Relaxed structures: BaTi0.5Ge0.5O3/KNbO3 on SrTiO3(001)

Each layer is strained to the substrate's lattice, and an alloy is one ordered cell. In a superlattice, the layers' middles were held while the interfaces relaxed.

A superlattice of the two layers (Ba11Ge5K13Nb13O72Ti6), relaxed in r2SCAN:
120
Lattice="5.524 0 0 0 5.524 0 0 0 48.1506" pbc="T T T"
Ti 5.513 0.001 0.047
O 1.379 1.371 0.037
O 4.158 1.373 0.038
O 1.378 4.152 0.037
O 4.158 4.151 0.038
O 0.001 0 2.034
Ba 2.761 0 2.044
Ba 5.523 2.762 2.044
O 2.763 2.762 2.073
Ge 0 0 4.031
O 1.355 1.355 4.016
O 4.169 1.355 4.016
Ti 2.762 2.762 4.012
O 1.355 4.169 4.016
O 4.169 4.169 4.016
O 0 0 5.979
Ba 2.762 0 6.005
Ba 0 2.762 6.005
O 2.762 2.762 6.035
Ti 0 0 7.978
O 1.402 1.402 7.978
O 4.122 1.402 7.978
Ge 2.762 2.762 7.978
O 1.402 4.122 7.978
O 4.122 4.122 7.978
O 0 0 9.995
Ba 2.762 0 9.973
Ba 0 2.762 9.973
O 2.762 2.762 9.951
Ge 0 0 11.968
O 1.36 1.36 11.968
O 4.164 1.36 11.968
Ti 2.762 2.762 11.968
O 1.36 4.164 11.968
O 4.164 4.164 11.968
O 0 0 13.94
Ba 2.762 0 13.962
Ba 0 2.762 13.962
O 2.762 2.762 13.985
Ge 2.762 2.762 15.94
Ti 0 0 15.964
O 1.405 1.404 15.957
O 4.119 1.403 15.958
O 1.405 4.12 15.957
O 4.119 4.121 15.958
Ba 0 2.762 17.941
O 2.763 2.762 17.934
O 0.002 0 17.962
Ba 2.763 0 17.969
O 1.355 1.369 19.94
O 4.172 1.369 19.94
Ti 2.762 2.762 19.895
O 1.355 4.156 19.94
O 4.173 4.154 19.94
Ge 0.001 0 19.956
O 0.002 0 21.941
K 2.763 0 21.861
Ba -0.001 2.762 21.851
O 2.763 2.762 21.985
Nb 2.763 2.762 23.937
Nb 0.001 0 23.966
O 1.381 1.381 23.964
O 4.16 1.398 23.965
O 1.364 4.126 23.965
O 4.144 4.143 23.963
O 0 0 25.961
K 2.762 0 25.98
K 0 2.762 25.993
O 2.762 2.762 25.993
Nb -0.001 0 28.005
O 1.38 1.378 27.993
O 4.146 1.38 27.993
Nb 2.762 2.762 27.976
O 1.379 4.145 27.993
O 4.144 4.146 27.993
O 0 0 30.003
K 2.762 0 30.007
K 0 2.762 30.008
O 2.763 2.762 30.013
Nb 0 0 32.021
O 1.378 1.384 32.02
O 4.14 1.378 32.022
Nb 2.762 2.762 32.021
O 1.384 4.146 32.02
O 4.146 4.14 32.022
O 0.001 0 34.038
K 2.762 0 34.038
K 0 2.762 34.038
O 2.761 2.762 34.038
Nb 0 0 36.054
O 1.378 1.384 36.055
O 4.14 1.378 36.053
Nb 2.762 2.762 36.054
O 1.384 4.146 36.055
O 4.146 4.14 36.053
K 2.762 0 38.07
O 5.523 0 38.07
K 0 2.762 38.07
O 2.763 2.762 38.07
Nb 2.762 2.762 40.007
O 1.389 1.388 40.087
O 4.136 1.388 40.088
O 1.388 4.135 40.087
O 4.135 4.136 40.088
Nb 0 0 40.153
O 0 0 42.075
K 2.762 0 42.099
K 0 2.762 42.099
O 2.761 2.762 42.109
Nb 2.761 2.762 43.997
O 1.381 1.383 44.125
O 4.14 1.381 44.124
O 1.383 4.142 44.125
O 4.142 4.141 44.124
Nb 5.523 0 44.246
O 5.523 0 46.142
O 2.764 2.762 46.146
K 2.76 0 46.15
K 5.521 2.762 46.15
Nb 2.754 2.763 48.021
